Relaxed crystal structures

Li3CrF6 (Pna21), relaxed in r2SCAN+U:
{"group": "Pna2_1", "cell": {"a": 9.501, "b": 8.375, "c": 4.97}, "sites": [["Li", "4a", 0.3744, 0.3603, 0.513], ["Li", "4a", 0.1018, 0.4478, 0.5044], ["Li", "4a", 0.351, 0.551, 0.0074], ["Cr", "4a", 0.1286, 0.2395, 0.0067], ["F", "4a", 0.23, 0.0603, 0.153], ["F", "4a", 0.022, 0.244, 0.3329], ["F", "4a", 0.2396, 0.2336, 0.6875], ["F", "4a", 0.0228, 0.4077, 0.8514], ["F", "4a", 0.249, 0.3891, 0.1875], ["F", "4a", 0.0101, 0.0833, 0.831]]}

Li3CrF6 (R3), relaxed in r2SCAN+U:
{"group": "R3", "cell": {"a": 4.968, "c": 13.595}, "sites": [["Cr", "3a", 0, 0, 0.164], ["Li", "3a", 0, 0, 0.3683], ["Li", "3a", 0, 0, 0.6538], ["Li", "3a", 0, 0, 0.8579], ["F", "9b", 0.3007, -0.0054, 0.2508], ["F", "9b", 0.672, 0.9796, 0.7561]]}

Li3CrF6 (R3), relaxed in HSE06:
{"group": "R3", "cell": {"a": 4.998, "c": 13.699}, "sites": [["Cr", "3a", 0, 0, 0.164], ["Li", "3a", 0, 0, 0.3707], ["Li", "3a", 0, 0, 0.6518], ["Li", "3a", 0, 0, 0.8584], ["F", "9b", 0.2987, -0.0059, 0.2495], ["F", "9b", 0.668, 0.9767, 0.7564]]}

Li3CrF6 (Pna21), relaxed in HSE06:
{"group": "Pna2_1", "cell": {"a": 9.589, "b": 8.425, "c": 4.988}, "sites": [["Li", "4a", 0.3738, 0.3542, 0.513], ["Li", "4a", 0.101, 0.4507, 0.5051], ["Li", "4a", 0.351, 0.5482, 0.0072], ["Cr", "4a", 0.1286, 0.2385, 0.006], ["F", "4a", 0.2272, 0.0594, 0.1504], ["F", "4a", 0.0226, 0.244, 0.3291], ["F", "4a", 0.2388, 0.2311, 0.6896], ["F", "4a", 0.0259, 0.4077, 0.8531], ["F", "4a", 0.249, 0.3856, 0.1853], ["F", "4a", 0.01, 0.0866, 0.8298]]}

Na2CrF4 (P21/c), relaxed in r2SCAN+U:
{"group": "P2_1/c", "cell": {"a": 3.359, "b": 9.351, "c": 5.641, "beta": 92.85}, "sites": [["Cr", "2a", 0, 0, 0], ["Na", "4e", 0.4873, 0.3177, 0.0782], ["F", "4e", 0.4316, 0.0487, 0.2413], ["F", "4e", -0.0072, 0.1959, 0.8677]]}

Li2CrF4 (C2/m), relaxed in r2SCAN+U:
{"group": "C2/m", "cell": {"a": 6.08, "b": 8.565, "c": 3.116, "beta": 100.33}, "sites": [["Li", "4g", 0, 0.3446, 0], ["Cr", "2c", 0, 0, 0.5], ["F", "4h", 0, 0.2292, 0.5], ["F", "4i", 0.2761, 0, 0.9425]]}

Li6CrF8 (I4/mmm), relaxed in r2SCAN+U:
{"group": "I4/mmm", "cell": {"a": 5.711, "c": 8.588}, "sites": [["Cr", "2a", 0, 0, 0], ["Li", "4c", 0, 0.5, 0], ["Li", "8f", 0.25, 0.25, 0.25], ["F", "8h", 0.2431, 0.2431, 0], ["F", "4e", 0, 0, 0.2576], ["F", "4d", 0, 0.5, 0.25]]}

Li3CrF6 (P21/c), relaxed in r2SCAN+U:
{"group": "P2_1/n", "cell": {"a": 4.986, "b": 5.104, "c": 7.556, "beta": 90.56}, "sites": [["Cr", "2a", 0, 0, 0], ["Li", "2d", 0, 0, 0.5], ["Li", "4e", 0.997, 0.5381, 0.2661], ["F", "4e", 0.1355, 0.9104, 0.2312], ["F", "4e", 0.676, 0.8218, 0.0556], ["F", "4e", 0.1655, 0.6891, 0.9124]]}

Li3CrF6 (P21/c), relaxed in r2SCAN+U:
{"group": "P2_1/c", "cell": {"a": 4.986, "b": 5.103, "c": 9.017, "beta": 123.02}, "sites": [["Li", "2a", 0, 0, 0], ["Li", "4e", 0.2307, 0.0381, 0.7337], ["Cr", "2d", 0.5, 0, 0.5], ["F", "4e", 0.1204, 0.1783, 0.4444], ["F", "4e", 0.2468, 0.6891, 0.4122], ["F", "4e", 0.4046, 0.0898, 0.2691]]}

Li3CrF6 (P21/c), relaxed in r2SCAN+U:
{"group": "P2_1/c", "cell": {"a": 4.815, "b": 7.259, "c": 5.619, "beta": 105.91}, "sites": [["Li", "2a", 0, 0, 0], ["Li", "4e", 0.4774, 0.1909, 0.8638], ["Cr", "2c", 0, 0, 0.5], ["F", "4e", 0.1904, 0.2365, 0.5403], ["F", "4e", 0.2533, 0.5789, 0.8134], ["F", "4e", 0.2711, 0.5597, 0.3115]]}
